Relaxed surfaces of PtNi8 (Immm)

Miller indices refer to the conventional cell with roughly a = 2.5 Å, b = 7.5 Å, c = 10.6 Å. A slab's termination, or an adsorbate's site, needn't be the most stable one. Unless it was free, the lattice is the bulk crystal's, which may come from another functional.

A (011) slab (16 Ni and 2 Pt atoms, net moment 13.5 μB), relaxed in r2SCAN with the first 6 atoms held:
18
Lattice="2.5501 0 0 1.275 6.4645 0 0 0 24.4153" pbc="T T F"
Ni 1.275 3.465 11.133
Ni 2.55 1.319 11.188
Ni 2.55 5.665 11.151
Ni 1.275 1.961 13.236
Pt 2.55 4.177 13.232
Ni 1.275 6.393 13.228
Pt 1.275 2.082 7.073
Ni 2.55 4.293 7.191
Ni 1.275 6.334 7.184
Ni 1.275 0.614 9.188
Ni 2.55 2.793 9.187
Ni 1.275 4.946 9.186
Ni 1.275 0.56 15.275
Ni 2.55 2.683 15.3
Ni 1.275 4.899 15.334
Ni 2.55 1.256 17.24
Ni 1.275 3.41 17.248
Ni 2.55 5.577 17.262

A (103) slab (40 Ni and 5 Pt atoms, net moment 32.7 μB), relaxed in r2SCAN:
45
Lattice="7.5114 0 0 -3.7453 6.511 0 0 0 22.5243" pbc="T T F"
Pt 6.207 0.755 7.008
Ni 3.591 0.75 7.165
Ni 1.195 0.779 7.196
Ni -0.073 2.989 7.223
Ni 2.401 2.956 7.235
Ni 4.907 3.025 7.165
Ni -1.344 5.122 7.227
Ni 1.139 5.084 7.223
Ni 3.687 5.086 7.196
Ni -0.072 1.514 9.206
Ni 2.336 1.492 9.192
Pt 4.914 1.502 9.17
Ni -1.342 3.724 9.23
Ni 1.133 3.689 9.229
Ni 3.637 3.742 9.192
Ni -0.131 5.817 9.23
Ni 2.418 5.818 9.206
Ni -2.612 5.856 9.216
Ni 1.054 2.238 11.231
Ni 2.352 4.481 11.231
Ni 2.333 0.036 11.262
Ni 4.88 0.025 11.294
Ni 7.373 0.08 11.252
Pt 3.616 2.253 11.262
Ni 6.177 2.269 11.294
Ni -0.141 4.427 11.272
Ni 4.898 4.471 11.262
Ni 1.062 0.783 13.295
Ni 3.594 0.765 13.333
Ni 6.098 0.818 13.295
Ni -0.209 2.993 13.318
Ni 4.895 3.014 13.333
Ni -1.413 5.162 13.308
Ni 1.068 5.2 13.318
Ni 3.617 5.201 13.295
Pt 2.317 3.005 13.355
Ni -0.207 1.518 15.302
Ni 4.83 1.551 15.289
Ni -1.476 3.728 15.328
Ni -2.681 5.896 15.298
Ni -0.201 5.931 15.328
Ni 2.347 5.934 15.302
Ni 2.324 1.482 15.359
Ni 3.64 3.757 15.359
Pt 1.025 3.752 15.516

A (101) slab (40 Ni and 5 Pt atoms, net moment 33.5 μB), relaxed in r2SCAN:
45
Lattice="6.589 0 0 -2.2958 6.1762 0 0 0 25.7892" pbc="T T F"
Ni 1.885 0.248 7.294
Ni 4.717 4.323 7.294
Ni 3.287 2.295 7.354
Pt 6.05 0.375 7.779
Ni 0.96 2.437 7.994
Ni 2.344 4.427 7.994
Ni 3.691 0.409 8.787
Ni 5.196 2.574 8.787
Ni 0.047 4.547 8.802
Ni 1.403 0.573 9.587
Ni 2.792 2.639 9.643
Ni 4.245 4.662 9.587
Pt 5.589 0.695 10.392
Ni 0.456 2.795 10.466
Ni 1.832 4.775 10.466
Ni 3.164 0.794 11.233
Ni 4.651 2.934 11.233
Ni -0.501 4.928 11.251
Ni 0.939 0.92 12.073
Ni 2.314 2.972 12.077
Ni 3.758 4.975 12.073
Pt 5.109 1.029 12.895
Ni -0.02 3.129 12.895
Ni 1.353 5.105 12.895
Ni 2.689 1.138 13.716
Ni 4.164 3.259 13.716
Ni -0.982 5.263 13.713
Ni 1.833 3.306 14.538
Ni 0.465 1.264 14.556
Ni 3.27 5.3 14.556
Ni -0.5 3.459 15.324
Ni 0.877 5.439 15.324
Pt 4.628 1.363 15.397
Ni -1.46 5.595 16.146
Ni 2.226 1.486 16.203
Ni 3.676 3.572 16.203
Ni -0.062 1.649 17.002
Ni 1.285 3.687 16.987
Ni 2.726 5.66 17.002
Ni -1.011 3.807 17.795
Ni 0.372 5.797 17.795
Pt 4.168 1.683 18.01
Ni -1.954 5.939 18.435
Ni 1.743 1.81 18.495
Ni 3.204 3.912 18.495

A (010) slab (24 Ni and 3 Pt atoms, net moment 20.1 μB), relaxed in r2SCAN:
27
Lattice="2.5501 0 0 0 10.5158 0 0 0 24.3266" pbc="T T F"
Ni 0 3.292 7.236
Ni 0 7.224 7.236
Ni 0 0 7.284
Pt 1.275 5.258 8.227
Ni 1.275 1.673 8.425
Ni 1.275 8.843 8.425
Ni 0 0 9.678
Ni 0 3.484 9.658
Ni 0 7.032 9.658
Ni 1.275 1.84 10.894
Ni 1.275 5.258 10.937
Ni 1.275 8.676 10.894
Pt 0 0 12.163
Ni 0 3.541 12.163
Ni 0 6.975 12.163
Ni 1.275 1.84 13.433
Ni 1.275 5.258 13.389
Ni 1.275 8.676 13.433
Ni 0 0 14.648
Ni 0 3.484 14.669
Ni 0 7.032 14.669
Ni 1.275 1.673 15.901
Ni 1.275 8.843 15.901
Pt 1.275 5.258 16.1
Ni 0 0 17.043
Ni 0 3.292 17.091
Ni 0 7.224 17.091
